Relaxed structures: ScCoC

In ScCoC, the spins of the Co atoms were started parallel, alternating in sign from one plane of Co to the next, or absent. Indices refer to the conventional cell of the ordered crystal (P42/mmc). The atoms, the lattice and the sizes of the moments relaxed in each state.

ScCoC (P42/mmc), spins ferromagnetic, unstable to distortion according to a learned potential, relaxed in PBEsol (GPAW):
{"group": "P4_2/mmc", "cell": {"a": 3.531, "c": 6.041}, "sites": [["C", "2c", 0, 0.5, 0], ["Co", "2b", 0.5, 0.5, 0], ["Sc", "2e", 0, 0, 0.25]]}

ScCoC (P42/mmc), spins alternating (001) planes, relaxed in PBEsol (GPAW):
{"group": "P4_2/mmc", "cell": {"a": 3.531, "c": 6.028}, "sites": [["C", "2c", 0, 0.5, 0], ["Co", "2b", 0.5, 0.5, 0], ["Sc", "2e", 0, 0, 0.25]]}

ScCoC (started in P42/mmc), spins alternating (100) planes, relaxed in PBEsol (GPAW):
{"group": "Pmmm", "cell": {"a": 3.532, "b": 3.536, "c": 6.032}, "sites": [["C", "1b", 0.5, 0, 0], ["C", "1g", 0, 0.5, 0.5], ["Co", "1f", 0.5, 0.5, 0], ["Co", "1h", 0.5, 0.5, 0.5], ["Sc", "2q", 0, 0, 0.2505]]}

ScCoC (P42/mmc), spins alternating (110) planes, relaxed in PBEsol (GPAW):
{"group": "P4_2/mmc", "cell": {"a": 3.532, "c": 6.046}, "sites": [["C", "2d", 0, 0.5, 0.5], ["Co", "2b", 0.5, 0.5, 0], ["Sc", "2e", 0, 0, 0.25]]}

ScCoC (P42/mmc), no spin, relaxed in PBEsol (GPAW):
{"group": "P4_2/mmc", "cell": {"a": 3.531, "c": 6.028}, "sites": [["C", "2c", 0, 0.5, 0], ["Co", "2b", 0.5, 0.5, 0], ["Sc", "2e", 0, 0, 0.25]]}
